Relaxed point defects in Ho2O2S (P-3m1)

Each is one defect in a periodic cell, named by the atoms that it adds and removes. Nearby atoms may have rearranged, and its site needn't be the most stable one. Unless it was free, the lattice is the bulk crystal's, which may come from another functional.

One O vacancy (Ho24O23S12, charge +1, atomic moments summing to 0.6 μB), relaxed in r2SCAN:
59
Lattice="7.5209 0 -6.549 -3.7605 6.5133 -6.549 3.7605 6.5133 6.549" pbc="T T T"
O 1.847 5.425 -8.974
O 5.657 5.413 -8.98
Ho 3.751 4.35 -8.408
Ho 1.772 7.546 -8.352
Ho 5.742 7.535 -8.352
S 5.635 3.272 -6.558
S 3.763 6.549 -6.601
S 5.61 9.757 -6.601
S 1.888 3.269 -6.548
S -0.036 6.517 -6.533
Ho 7.519 2.173 -4.83
Ho 3.769 2.187 -4.682
Ho -1.895 5.43 -4.682
Ho 1.878 5.431 -4.699
Ho 5.651 5.424 -4.68
Ho -0.011 8.679 -4.68
Ho 3.761 8.687 -4.706
Ho 7.521 8.684 -4.7
Ho 5.64 11.955 -4.68
O -0.001 4.349 -4.132
O 3.776 4.355 -4.123
O 1.882 7.601 -4.135
O 5.639 7.601 -4.134
O 3.76 10.856 -4.135
O 7.504 10.865 -4.125
O 5.719 1.135 -4.041
O 7.52 4.248 -4.041
O -1.963 7.646 -4.041
O 0 2.174 -2.443
O 3.737 2.169 -2.43
O 1.888 5.426 -2.438
O 5.651 5.463 -2.424
O 9.405 5.453 -2.431
O 0.021 8.663 -2.425
O 3.76 8.688 -2.436
O 7.521 8.699 -2.439
O 1.871 11.939 -2.439
Ho 1.86 1.08 -1.872
Ho 0.017 4.332 -1.872
Ho 3.769 4.351 -1.858
Ho 1.903 7.591 -1.86
Ho 5.639 7.628 -1.859
Ho 9.404 7.623 -1.873
Ho 0 10.848 -1.859
Ho 3.738 10.844 -1.86
Ho 7.526 4.466 -1.802
S 5.668 3.24 -0.052
S 1.893 3.257 -0.008
S 0.016 6.484 0.015
S 3.764 6.505 0.002
S 7.54 6.545 0.015
S 11.273 6.505 -0.009
S 1.868 9.774 0.001
Ho 5.642 5.431 1.849
Ho 3.761 8.686 1.838
Ho 1.887 5.416 1.867
O 3.761 4.325 2.425
O 1.876 7.596 2.417
O 5.647 7.598 2.417

One Ho vacancy (Ho23O24S12, charge -3), relaxed in r2SCAN:
59
Lattice="7.5209 0 -6.549 -3.7605 6.5133 -6.549 3.7605 6.5133 6.549" pbc="T T T"
O 1.924 5.36 -8.97
O 5.615 5.387 -8.959
O 3.763 8.687 -8.862
Ho 1.913 7.61 -8.497
Ho 5.62 7.624 -8.496
Ho 3.785 4.3 -8.389
S 5.605 3.251 -6.569
S 0.037 6.505 -6.596
S 3.743 6.503 -6.55
S 5.662 9.759 -6.549
Ho 3.784 2.162 -4.695
Ho 1.863 5.438 -4.694
Ho 5.634 5.395 -4.71
Ho -1.882 5.454 -4.694
Ho -0.023 8.711 -4.711
Ho 3.761 8.687 -4.731
Ho 7.523 8.663 -4.696
Ho 5.676 11.952 -4.711
O 5.372 0.916 -4.072
O 0.001 4.33 -4.109
O 3.712 4.345 -4.121
O 7.508 4.665 -4.069
O -1.592 7.45 -4.071
O 1.884 7.613 -4.14
O 5.627 7.594 -4.14
O 3.774 10.848 -4.139
O 7.545 10.81 -4.122
O 3.76 8.686 -2.455
O -0.001 2.175 -2.418
O 3.737 2.213 -2.411
O 5.557 5.43 -2.419
O 9.448 5.425 -2.41
O 1.85 5.465 -2.439
O 7.508 8.639 -2.44
O 0.042 8.76 -2.42
O 1.93 11.955 -2.437
Ho 7.51 4.312 -1.945
Ho 1.86 7.626 -1.877
Ho 5.629 7.573 -1.876
Ho 3.795 10.861 -1.877
Ho 1.882 1.111 -1.81
Ho -0.021 4.337 -1.811
Ho 3.713 4.342 -1.839
Ho 9.422 7.582 -1.811
Ho 0.025 10.902 -1.838
S 1.893 3.292 -0.019
S 5.641 3.281 0
S -0.009 6.549 -0.046
S 3.757 6.547 -0.002
S 7.494 6.49 -0.047
S 1.912 9.759 -0.004
S 5.615 9.752 -0.003
S 0.025 13 -0.017
Ho 1.859 5.412 1.855
Ho 5.66 5.44 1.855
Ho 3.762 8.685 1.872
O 3.789 4.386 2.43
O 1.892 7.604 2.44
O 5.63 7.606 2.441

One Ho vacancy (Ho23O24S12, charge -2, atomic moments summing to 0.7 μB), loosely relaxed in r2SCAN:
59
Lattice="7.5209 0 -6.549 -3.7605 6.5133 -6.549 3.7605 6.5133 6.549" pbc="T T T"
O 1.918 5.36 -8.963
O 5.617 5.386 -8.961
O 3.761 8.693 -8.849
Ho 1.916 7.607 -8.493
Ho 5.613 7.625 -8.493
Ho 3.781 4.312 -8.394
S 5.635 3.239 -6.561
S 0.027 6.514 -6.597
S 3.748 6.505 -6.55
S 5.663 9.794 -6.549
Ho 3.78 2.161 -4.694
Ho -1.876 5.445 -4.687
Ho 1.869 5.433 -4.703
Ho 5.643 5.405 -4.711
Ho -0.016 8.685 -4.688
Ho 3.761 8.679 -4.721
Ho 7.52 8.673 -4.698
Ho 5.654 11.948 -4.69
O 5.368 0.919 -4.067
O 0.005 4.33 -4.117
O 3.724 4.346 -4.131
O 7.518 4.666 -4.068
O -1.607 7.447 -4.07
O 1.89 7.602 -4.134
O 5.632 7.6 -4.14
O 3.761 10.841 -4.136
O 7.538 10.821 -4.122
O 0.009 2.175 -2.422
O 3.731 2.222 -2.408
O 1.853 5.449 -2.439
O 5.565 5.43 -2.424
O 9.464 5.442 -2.398
O 0.042 8.748 -2.415
O 3.761 8.683 -2.449
O 7.509 8.651 -2.439
O 1.917 11.95 -2.438
Ho 7.524 4.316 -1.946
Ho 3.729 4.358 -1.868
Ho 1.867 7.618 -1.871
Ho 5.633 7.578 -1.879
Ho 0.032 10.881 -1.852
Ho 3.789 10.858 -1.871
Ho 1.897 1.098 -1.844
Ho -0.028 4.347 -1.838
Ho 9.414 7.601 -1.83
S 0.017 0.014 -0.002
S 1.859 3.25 0.01
S 5.613 3.284 0
S -0.001 6.543 -0.048
S 3.751 6.522 -0.005
S 7.497 6.487 -0.047
S 5.625 9.742 -0.006
S 1.908 9.771 -0.005
Ho 1.862 5.431 1.871
Ho 5.651 5.434 1.855
Ho 3.762 8.686 1.864
O 3.779 4.37 2.425
O 1.89 7.616 2.436
O 5.63 7.601 2.429

One interstitial O atom (Ho24O25S12, charge -1, atomic moments summing to 0.9 μB), relaxed in r2SCAN:
61
Lattice="7.5209 0 -6.549 -3.7605 6.5133 -6.549 3.7605 6.5133 6.549" pbc="T T T"
O 3.764 6.514 -9.843
O 1.811 5.39 -8.991
O 5.791 5.35 -8.951
O 3.765 8.849 -8.951
Ho 3.795 4.422 -8.497
Ho 1.967 7.583 -8.5
Ho 5.57 7.559 -8.454
S 5.643 3.257 -6.569
S 0.003 6.513 -6.569
S 3.758 6.518 -6.557
S 5.643 9.77 -6.569
Ho 3.706 2.21 -4.73
Ho 1.864 5.433 -4.713
Ho 5.645 5.41 -4.718
Ho 7.519 8.614 -4.725
Ho 0.035 8.698 -4.72
Ho 3.773 8.7 -4.715
Ho 5.717 11.981 -4.684
Ho 7.492 2.091 -4.641
Ho -1.96 5.444 -4.637
O 5.497 1.162 -4.188
O 7.523 10.691 -4.187
O 0.016 4.324 -4.15
O 3.752 4.363 -4.141
O 7.523 4.36 -4.147
O -1.805 7.638 -4.147
O 1.892 7.601 -4.139
O 5.627 7.583 -4.141
O 3.771 10.863 -4.145
O 3.754 8.683 -2.452
O 0.016 2.151 -2.448
O 3.749 2.188 -2.44
O 1.9 5.432 -2.446
O 5.629 5.443 -2.448
O 9.419 5.444 -2.448
O -0.004 8.677 -2.443
O 7.524 8.665 -2.442
O 1.875 11.937 -2.45
Ho 1.903 1.078 -1.876
Ho 0.06 4.304 -1.858
Ho 3.773 4.339 -1.874
Ho 7.528 4.412 -1.863
Ho 1.868 7.597 -1.875
Ho 5.644 7.615 -1.877
Ho 9.404 7.617 -1.871
Ho -0.007 10.84 -1.873
Ho 3.732 10.842 -1.868
S 1.891 3.231 0.005
S 5.647 3.258 -0.015
S 0.002 6.499 -0.026
S 3.763 6.513 -0.02
S 7.524 6.528 -0.014
S 1.88 9.768 -0.024
S 5.637 9.795 -0.045
Ho 1.883 5.411 1.838
Ho 5.657 5.429 1.836
Ho 3.755 8.687 1.834
O 3.772 4.344 2.413
O 1.898 7.584 2.409
O 5.628 7.593 2.407
S 3.769 6.509 6.517

One interstitial S atom (Ho24O24S13, charge -1, atomic moments summing to 0.9 μB), loosely relaxed in r2SCAN:
61
Lattice="7.5209 0 -6.549 -3.7605 6.5133 -6.549 3.7605 6.5133 6.549" pbc="T T T"
S 3.763 6.514 -9.844
O 1.786 5.374 -9.006
O 5.862 5.31 -8.944
O 3.753 8.931 -8.938
Ho 3.821 4.303 -8.456
Ho 1.872 7.664 -8.45
Ho 5.656 7.607 -8.382
S 5.643 3.257 -6.57
S 0.003 6.514 -6.57
S 5.643 9.77 -6.57
S 3.758 6.521 -6.547
Ho 5.632 11.932 -4.756
Ho 3.67 2.221 -4.731
Ho 7.466 2.211 -4.684
Ho -1.866 5.363 -4.69
Ho 1.885 5.447 -4.73
Ho 5.621 5.43 -4.73
Ho 7.531 8.577 -4.729
Ho 0.033 8.705 -4.712
Ho 3.765 8.684 -4.729
O 5.423 1.201 -4.196
O 0.074 4.296 -4.162
O 7.512 4.422 -4.156
O 7.536 10.608 -4.202
O 3.738 10.841 -4.158
O 3.748 4.37 -4.143
O 1.888 7.607 -4.14
O 5.621 7.585 -4.144
O -1.78 7.652 -4.133
O 1.914 5.447 -2.454
O 5.61 5.456 -2.456
O 3.755 8.677 -2.461
O 0.019 2.144 -2.448
O 3.693 2.217 -2.429
O 9.425 5.44 -2.447
O 7.537 8.604 -2.435
O 0.028 8.7 -2.431
O 1.879 11.932 -2.45
Ho 1.882 1.065 -1.861
Ho 0.096 4.293 -1.859
Ho 3.766 4.355 -1.87
Ho 7.516 4.448 -1.862
Ho 1.881 7.601 -1.874
Ho 5.635 7.611 -1.878
Ho 9.428 7.596 -1.861
Ho 3.734 10.835 -1.877
Ho 0.001 10.857 -1.86
S 5.635 9.786 -0.058
S 1.892 3.241 0.018
S 5.63 3.276 -0.014
S 0.02 6.495 -0.031
S 3.763 6.513 -0.021
S 7.506 6.531 -0.011
S 1.897 9.75 -0.027
Ho 1.893 5.416 1.837
Ho 5.645 5.426 1.833
Ho 3.762 8.671 1.828
O 3.772 4.35 2.422
O 1.918 7.571 2.415
O 5.613 7.579 2.413
S 3.768 6.506 6.507

One interstitial Ho atom (Ho25O24S12, charge +2, atomic moments summing to 1 μB), loosely relaxed in r2SCAN:
61
Lattice="7.5209 0 -6.549 -3.7605 6.5133 -6.549 3.7605 6.5133 6.549" pbc="T T T"
S 3.769 6.516 -13.019
Ho 3.764 6.514 -9.836
O 5.606 5.429 -9.01
O 1.911 5.453 -8.983
O 3.744 8.653 -9.002
Ho 5.82 7.679 -8.257
Ho 3.746 4.116 -8.242
Ho 1.689 7.746 -8.236
S 5.643 3.257 -6.551
S 0.004 6.513 -6.551
S 3.758 6.51 -6.627
S 5.643 9.769 -6.551
Ho 7.542 2.404 -4.863
Ho -1.678 5.277 -4.869
Ho 5.463 11.859 -4.848
Ho 3.767 2.154 -4.675
Ho 1.933 5.42 -4.702
Ho 5.63 5.47 -4.698
Ho -0.015 8.69 -4.669
Ho 3.736 8.655 -4.7
Ho 7.535 8.693 -4.677
O 5.678 1.086 -4.093
O 0.077 4.305 -4.136
O 3.78 4.342 -4.138
O 7.529 4.42 -4.131
O -1.902 7.574 -4.121
O 1.876 7.584 -4.141
O 5.632 7.61 -4.139
O 3.706 10.816 -4.129
O 7.543 10.884 -4.103
O -0.015 2.17 -2.413
O 3.69 2.206 -2.416
O 1.884 5.437 -2.444
O 5.637 5.426 -2.442
O 9.415 5.415 -2.412
O 7.518 8.608 -2.421
O 0.058 8.723 -2.423
O 3.767 8.679 -2.441
O 1.89 11.955 -2.41
Ho 1.834 1.093 -1.85
Ho 7.512 4.333 -1.875
Ho -0.002 4.359 -1.877
Ho 3.747 4.381 -1.866
Ho 1.913 7.596 -1.869
Ho 5.619 7.568 -1.863
Ho 9.415 7.556 -1.853
Ho 3.782 10.849 -1.884
Ho 0.03 10.884 -1.851
S 1.899 3.29 -0.011
S 5.623 3.289 0.006
S 0.034 6.511 0.004
S 3.763 6.513 -0.002
S 7.49 6.515 -0.008
S 1.903 9.736 -0.01
S 5.627 9.738 0.008
Ho 5.611 5.431 1.866
Ho 1.909 5.459 1.86
Ho 3.779 8.644 1.863
O 3.76 4.347 2.439
O 1.889 7.6 2.44
O 5.642 7.589 2.441

O in place of one Ho atom (Ho23O25S12, charge +1), loosely relaxed in r2SCAN:
60
Lattice="7.5209 0 -6.549 -3.7605 6.5133 -6.549 3.7605 6.5133 6.549" pbc="T T T"
O 1.839 5.395 -8.967
O 5.628 5.299 -8.914
O 3.763 8.679 -8.782
Ho 3.672 4.388 -8.478
Ho 1.906 7.635 -8.446
Ho 5.599 7.598 -8.441
S -0.001 6.502 -6.582
S 1.925 3.252 -6.548
S 3.81 6.424 -6.544
S 5.692 9.844 -6.548
S 7.507 0.424 -6.322
S 5.974 3.103 -6.339
O 7.527 2.169 -5.78
Ho 1.926 5.412 -4.712
Ho 3.771 8.685 -4.692
Ho 7.514 8.736 -4.72
Ho 5.554 11.979 -4.656
Ho 3.736 2.148 -4.639
Ho -1.84 5.418 -4.639
Ho 5.714 5.485 -4.646
Ho 0.021 8.585 -4.649
O 7.488 10.919 -4.159
O 0.039 4.325 -4.125
O 3.825 4.346 -4.149
O 1.929 7.553 -4.11
O 5.665 7.656 -4.108
O 3.702 10.844 -4.113
O 5.39 0.99 -4.044
O 7.563 4.599 -4.046
O -1.651 7.422 -4.034
O -0.006 2.168 -2.394
O 3.658 2.252 -2.362
O 1.919 5.374 -2.405
O 5.638 5.479 -2.41
O 9.521 5.479 -2.366
O 0.06 8.666 -2.411
O 3.766 8.689 -2.417
O 7.549 8.747 -2.414
O 1.811 11.936 -2.415
Ho 1.898 1.055 -1.916
Ho 7.548 4.301 -1.894
Ho 0.022 4.368 -1.911
Ho 3.846 4.399 -1.924
Ho 9.364 7.6 -1.913
Ho 0.006 10.754 -1.927
Ho 1.906 7.576 -1.841
Ho 5.659 7.626 -1.841
Ho 3.727 10.856 -1.847
S 5.557 3.252 0.003
S 0.019 6.518 -0.027
S 3.733 6.481 0.002
S 7.514 6.528 -0.031
S 1.867 9.815 0.002
S 1.506 3.005 0.224
Ho 5.607 5.399 1.827
Ho 3.759 8.681 1.848
Ho 1.874 5.456 1.908
O 3.728 4.277 2.389
O 1.872 7.634 2.421
O 5.609 7.574 2.421

O in place of one Ho atom (Ho23O25S12, charge -1), loosely relaxed in r2SCAN:
60
Lattice="7.5209 0 -6.549 -3.7605 6.5133 -6.549 3.7605 6.5133 6.549" pbc="T T T"
O 3.878 6.37 -12.158
O 1.854 5.41 -8.948
O 5.601 5.384 -8.917
O 3.774 8.736 -8.828
Ho 1.925 7.655 -8.481
Ho 3.716 4.35 -8.364
Ho 5.601 7.635 -8.44
S 5.51 3.364 -6.588
S -0.03 6.513 -6.595
S 3.714 6.548 -6.54
S 5.672 9.846 -6.534
Ho 3.815 2.202 -4.74
Ho 1.867 5.428 -4.687
Ho 5.652 5.441 -4.702
Ho -0.003 8.631 -4.653
Ho 3.737 8.693 -4.701
Ho 7.467 8.707 -4.701
Ho -1.868 5.41 -4.589
Ho 5.661 11.977 -4.626
O 5.4 0.979 -4.072
O 0.023 4.323 -4.083
O 3.737 4.388 -4.124
O 1.881 7.571 -4.091
O 5.595 7.62 -4.129
O 7.511 10.803 -4.064
O 3.721 10.858 -4.111
O 7.544 4.74 -3.987
O -1.572 7.419 -3.997
O 0.02 2.183 -2.443
O 3.748 2.277 -2.423
O 1.856 5.385 -2.36
O 5.566 5.456 -2.398
O 0.053 8.745 -2.388
O 3.728 8.686 -2.421
O 7.442 8.675 -2.434
O 1.838 11.955 -2.437
O 9.553 5.562 -2.303
Ho 1.997 1.09 -2.005
Ho 7.529 4.346 -1.88
Ho 3.78 4.388 -1.895
Ho 5.601 7.601 -1.858
Ho 9.317 7.725 -1.87
Ho 0.019 10.828 -1.872
Ho -0.067 4.351 -1.821
Ho 1.86 7.594 -1.831
Ho 3.748 10.864 -1.848
S 0.189 1.081 -0.058
S 5.566 3.28 0.012
S 0.007 6.522 -0.015
S 3.704 6.483 0.023
S 7.535 6.516 -0.033
S 1.864 9.809 0.009
S 5.583 9.77 0.001
S 1.433 2.811 0.24
Ho 5.629 5.411 1.822
Ho 3.762 8.71 1.847
Ho 1.859 5.518 1.969
O 3.708 4.326 2.41
O 5.651 7.595 2.353
O 1.856 7.678 2.443

O in place of one Ho atom (Ho23O25S12, charge -3), loosely relaxed in r2SCAN:
60
Lattice="7.5209 0 -6.549 -3.7605 6.5133 -6.549 3.7605 6.5133 6.549" pbc="T T T"
O 2.048 5.336 -8.967
O 5.659 5.411 -8.97
O 3.762 8.679 -8.881
Ho 5.642 7.641 -8.518
Ho 3.855 4.298 -8.396
Ho 1.917 7.614 -8.417
S 1.885 3.263 -6.559
S -3.699 6.501 -6.576
S 0.066 6.528 -6.609
S 3.773 6.514 -6.559
S 5.699 9.766 -6.57
S 5.646 3.252 -6.548
Ho 3.732 2.231 -4.72
Ho 5.675 5.407 -4.721
Ho -1.848 5.48 -4.71
Ho 1.882 5.468 -4.699
Ho 0.017 8.745 -4.718
Ho 3.796 8.66 -4.742
Ho 7.561 8.665 -4.712
Ho 5.708 11.873 -4.745
O 5.674 7.599 -4.15
O 3.816 10.765 -4.168
O 5.566 1.025 -4.116
O 0.027 4.365 -4.119
O 3.727 4.396 -4.134
O 7.556 4.676 -4.088
O -1.561 7.479 -4.088
O 1.907 7.633 -4.146
O 7.599 10.803 -4.147
O 4.302 0.291 -3.737
O 7.556 8.649 -2.453
O 3.804 8.686 -2.457
O 1.992 11.994 -2.462
O 0.019 2.209 -2.419
O 3.785 2.329 -2.405
O 5.607 5.446 -2.437
O 9.497 5.429 -2.431
O 1.871 5.499 -2.443
O 0.067 8.789 -2.434
Ho 7.545 4.316 -1.969
Ho 1.941 1.156 -1.855
Ho 5.676 7.586 -1.888
Ho 1.893 7.659 -1.881
Ho 0.083 10.929 -1.866
Ho 3.863 10.894 -1.926
Ho 0.019 4.36 -1.817
Ho 3.749 4.406 -1.835
Ho 9.462 7.586 -1.826
S 7.552 6.505 -0.095
S 0.023 6.568 -0.059
S 1.929 3.315 -0.022
S 5.682 3.296 -0.006
S 3.801 6.579 -0.011
S 1.95 9.796 -0.033
Ho 1.917 5.428 1.84
Ho 5.757 5.494 1.849
Ho 3.758 8.726 1.856
O 3.864 4.423 2.408
O 1.92 7.615 2.426
O 5.585 7.68 2.418

O in place of one Ho atom (Ho23O25S12, charge -5), loosely relaxed in r2SCAN:
60
Lattice="7.5209 0 -6.549 -3.7605 6.5133 -6.549 3.7605 6.5133 6.549" pbc="T T T"
O 1.966 5.295 -9.006
O 5.672 5.337 -8.973
O 3.988 8.577 -8.87
Ho 1.977 7.785 -8.665
Ho 5.75 7.548 -8.479
Ho 3.823 4.304 -8.398
S 5.642 3.222 -6.59
S 0.059 6.497 -6.636
S 3.783 6.478 -6.563
S 5.714 9.723 -6.572
S 1.921 9.771 -6.539
Ho 3.809 8.646 -4.766
Ho -1.845 5.411 -4.715
Ho 1.825 5.464 -4.726
Ho 7.553 8.623 -4.72
Ho 0.024 8.701 -4.741
Ho 5.7 11.85 -4.742
Ho 3.896 2.213 -4.623
Ho 5.61 5.259 -4.629
O 3.56 4.394 -4.183
O 1.922 7.618 -4.161
O 5.668 7.622 -4.165
O 3.796 10.808 -4.169
O 5.327 0.76 -4.139
O 0.014 4.294 -4.124
O 7.601 4.827 -4.128
O -1.483 7.382 -4.08
O 7.602 10.774 -4.141
O 5.589 3.281 -3.167
O 1.845 5.464 -2.453
O 7.565 8.646 -2.459
O 3.779 8.697 -2.477
O 1.95 11.913 -2.462
O 0.005 2.149 -2.428
O 3.573 2.086 -2.39
O 9.53 5.417 -2.448
O 5.522 5.624 -2.404
O 0.111 8.742 -2.444
Ho 7.381 4.194 -2.112
Ho 3.855 4.241 -1.956
Ho 1.918 7.59 -1.893
Ho 5.665 7.645 -1.881
Ho 0.045 10.865 -1.864
Ho 3.839 10.869 -1.901
Ho 1.843 1.044 -1.821
Ho 0.041 4.306 -1.816
Ho 9.424 7.539 -1.831
S 7.523 6.443 -0.104
S 0.056 6.53 -0.069
S 1.945 3.286 -0.021
S 3.795 6.536 -0.019
S 1.951 9.741 -0.023
S 5.648 9.755 -0.012
S 0.035 12.959 -0.007
Ho 1.959 5.434 1.818
Ho 5.716 5.435 1.816
Ho 3.809 8.662 1.849
O 3.853 4.36 2.399
O 1.935 7.606 2.418
O 5.627 7.566 2.404

O in place of one Ho atom (Ho23O25S12, charge -2, atomic moments summing to 0.7 μB), loosely relaxed in r2SCAN:
60
Lattice="7.5209 0 -6.549 -3.7605 6.5133 -6.549 3.7605 6.5133 6.549" pbc="T T T"
O 1.87 5.38 -8.924
O 5.603 5.405 -8.922
O 3.761 8.74 -8.835
Ho 1.939 7.638 -8.483
Ho 5.589 7.641 -8.468
Ho 3.741 4.334 -8.338
S 5.575 3.334 -6.568
S -0.017 6.534 -6.577
S 7.498 6.563 -6.57
S 3.719 6.54 -6.529
S 5.635 9.786 -6.511
O 7.527 12.337 -6
Ho 3.848 2.19 -4.722
Ho 5.633 5.432 -4.681
Ho 1.857 5.459 -4.68
Ho -0.06 8.709 -4.679
Ho 3.715 8.697 -4.694
Ho 7.468 8.68 -4.679
Ho -1.892 5.411 -4.611
Ho 5.637 11.917 -4.623
O 5.442 0.926 -4.085
O 0.002 4.335 -4.08
O 3.713 4.381 -4.114
O -1.66 7.451 -4.064
O 1.84 7.627 -4.107
O 5.582 7.612 -4.111
O 3.708 10.861 -4.082
O 7.529 4.732 -4.004
O 7.517 10.776 -4.019
O 0.011 2.188 -2.401
O 3.824 2.27 -2.44
O 1.846 5.478 -2.415
O 5.554 5.451 -2.384
O 3.721 8.702 -2.415
O 7.428 8.66 -2.412
O 0.002 8.779 -2.393
O 1.855 12.01 -2.373
O 9.509 5.519 -2.305
Ho 2.012 1.176 -1.923
Ho 7.515 4.355 -1.886
Ho 9.306 7.685 -1.872
Ho -0.026 4.367 -1.796
Ho 3.726 4.384 -1.842
Ho 1.836 7.636 -1.844
Ho 5.582 7.589 -1.841
Ho 0.014 10.877 -1.793
Ho 3.744 10.879 -1.822
S 0.08 0.804 -0.085
S 1.867 3.304 0.004
S 5.607 3.305 0.032
S 3.73 6.547 0.034
S 7.519 6.512 -0.017
S 1.884 9.771 0.028
S 5.591 9.772 0.023
Ho 1.865 5.457 1.905
Ho 5.627 5.45 1.874
Ho 3.762 8.705 1.878
O 5.669 7.637 2.41
O 1.86 7.651 2.446
O 3.76 4.39 2.476

O in place of one Ho atom (Ho23O25S12, charge -4, atomic moments summing to 0.9 μB), relaxed in r2SCAN:
60
Lattice="7.5209 0 -6.549 -3.7605 6.5133 -6.549 3.7605 6.5133 6.549" pbc="T T T"
O 1.963 5.305 -8.993
O 5.656 5.351 -8.982
O 3.905 8.614 -8.914
Ho 1.934 7.701 -8.605
Ho 5.719 7.563 -8.501
Ho 3.815 4.291 -8.412
S 5.631 3.235 -6.602
S 0.068 6.498 -6.632
S 3.774 6.485 -6.58
S 5.686 9.721 -6.595
S 1.91 9.773 -6.565
Ho 3.799 8.646 -4.758
Ho 3.876 2.19 -4.662
Ho 5.642 5.303 -4.668
Ho -1.845 5.415 -4.719
Ho 1.857 5.442 -4.719
Ho 7.555 8.619 -4.718
Ho 0.026 8.695 -4.737
Ho 5.695 11.844 -4.745
O 1.921 7.598 -4.158
O 5.66 7.6 -4.168
O 3.794 10.8 -4.166
O 7.593 10.768 -4.151
O 5.276 0.737 -4.102
O 0.029 4.306 -4.126
O 3.64 4.378 -4.135
O 7.602 4.841 -4.096
O -1.509 7.399 -4.087
O 5.708 3.195 -3.298
O 7.554 8.631 -2.462
O 3.782 8.681 -2.471
O 1.96 11.925 -2.457
O 0.021 2.155 -2.428
O 3.624 2.167 -2.392
O 9.516 5.408 -2.432
O 1.864 5.451 -2.442
O 5.526 5.553 -2.407
O 0.095 8.739 -2.445
Ho 7.442 4.263 -2.048
Ho 3.775 4.31 -1.88
Ho 1.907 7.599 -1.892
Ho 5.662 7.612 -1.888
Ho 0.056 10.869 -1.866
Ho 3.836 10.854 -1.9
Ho 1.873 1.065 -1.824
Ho 0.019 4.313 -1.823
Ho 9.436 7.549 -1.835
S 0.038 6.528 -0.077
S 7.526 6.452 -0.099
S 1.931 3.29 -0.012
S 3.796 6.543 -0.017
S 1.949 9.74 -0.025
S 5.657 9.748 -0.008
S 0.041 12.956 -0.016
Ho 1.963 5.441 1.825
Ho 5.715 5.435 1.827
Ho 3.815 8.67 1.855
O 3.853 4.363 2.401
O 1.94 7.61 2.419
O 5.65 7.577 2.41

S in place of one Ho atom (Ho23O24S13, charge +1), loosely relaxed in r2SCAN:
60
Lattice="7.5209 0 -6.549 -3.7605 6.5133 -6.549 3.7605 6.5133 6.549" pbc="T T T"
O 5.051 7.533 -10.577
O 3.756 8.793 -9.096
O 5.653 5.444 -9.003
O 1.841 5.456 -8.995
Ho 3.772 4.31 -8.385
Ho 1.819 7.526 -8.242
Ho 5.699 7.517 -8.237
S 1.857 3.288 -6.555
S 3.74 6.514 -6.562
S 5.622 9.74 -6.58
S 1.918 9.768 -6.578
S 5.601 3.284 -6.547
S -0.061 6.528 -6.481
Ho 3.71 2.266 -4.768
Ho 0.043 8.767 -4.771
Ho -1.938 5.314 -4.734
Ho 1.836 5.429 -4.668
Ho 5.652 5.41 -4.668
Ho 7.521 8.612 -4.663
Ho 3.763 8.679 -4.694
Ho 5.694 11.836 -4.742
S 7.527 1.891 -4.107
O -0.033 4.32 -4.129
O 3.717 4.352 -4.108
O 1.871 7.619 -4.146
O 5.618 7.595 -4.119
O 3.786 10.842 -4.147
O 7.513 10.785 -4.11
O 6.253 1.005 -4.027
O 7.528 4.659 -4.008
O 3.896 2.082 -2.535
O -0.124 8.58 -2.545
O 1.908 11.947 -2.456
O 0.024 2.166 -2.433
O 1.857 5.434 -2.434
O 5.587 5.465 -2.37
O 9.474 5.455 -2.402
O 3.737 8.694 -2.438
O 7.507 8.655 -2.409
Ho 1.878 1.087 -1.858
Ho 7.538 4.519 -1.865
Ho 1.865 7.584 -1.887
Ho 0.006 10.849 -1.872
Ho 3.742 10.848 -1.883
Ho -0.001 4.303 -1.826
Ho 3.75 4.34 -1.846
Ho 5.603 7.616 -1.849
Ho 9.449 7.623 -1.819
S 0.028 12.929 -0.065
S 1.946 3.247 -0.03
S 0.012 6.505 -0.015
S 3.76 6.519 -0.006
S 1.854 9.733 -0.028
S 7.589 6.56 0.078
Ho 5.666 5.459 1.85
Ho 3.751 8.665 1.848
Ho 1.889 5.424 1.862
O 3.814 4.334 2.419
O 1.889 7.603 2.441
O 5.653 7.633 2.412

S in place of one Ho atom (Ho23O24S13, charge -1), loosely relaxed in r2SCAN:
60
Lattice="7.5209 0 -6.549 -3.7605 6.5133 -6.549 3.7605 6.5133 6.549" pbc="T T T"
O 3.838 8.772 -9.113
O 1.889 5.374 -8.966
O 5.632 5.368 -8.959
Ho 1.813 7.567 -8.493
Ho 3.767 4.303 -8.398
Ho 5.723 7.538 -8.425
S 5.58 3.262 -6.579
S 0.008 6.516 -6.594
S 3.74 6.555 -6.612
S 5.627 9.74 -6.578
S 7.527 6.479 -6.534
Ho 5.555 5.404 -4.76
Ho 3.768 2.171 -4.701
Ho -1.906 5.402 -4.712
Ho 1.83 5.442 -4.709
Ho -0.05 8.699 -4.684
Ho 3.749 8.686 -4.723
Ho 7.521 8.656 -4.699
Ho 5.664 11.96 -4.703
S 8.131 2.745 -4.167
O 5.615 7.577 -4.158
O 5.385 0.945 -4.057
O -0.008 4.322 -4.129
O 7.421 4.293 -4.094
O 3.716 4.381 -4.14
O 1.867 7.613 -4.147
O 3.768 10.842 -4.145
O 7.52 10.809 -4.126
O -1.674 7.419 -4.049
O 5.641 5.433 -2.463
O 7.502 8.64 -2.454
O 3.757 8.674 -2.457
O -0.012 2.163 -2.435
O 3.712 2.222 -2.416
O 1.848 5.448 -2.446
O 9.359 5.418 -2.446
O 0.035 8.705 -2.408
O 1.906 11.94 -2.436
Ho 3.73 4.358 -1.866
Ho 1.883 7.606 -1.876
Ho 5.628 7.595 -1.887
Ho 3.764 10.846 -1.871
Ho 1.854 1.087 -1.826
Ho -0.02 4.306 -1.838
Ho 9.415 7.603 -1.821
Ho 0.001 10.877 -1.841
Ho 7.502 4.434 -1.745
S 5.653 3.25 -0.045
S 1.905 3.3 -0.038
S 3.761 6.512 -0.008
S 7.492 6.521 -0.024
S 1.883 9.736 -0.011
S 5.61 9.755 -0.012
S -0.01 12.972 -0.046
Ho 1.928 5.393 1.857
Ho 5.669 5.443 1.865
Ho 3.757 8.674 1.852
O 3.805 4.382 2.43
O 1.889 7.571 2.43
O 5.627 7.595 2.434
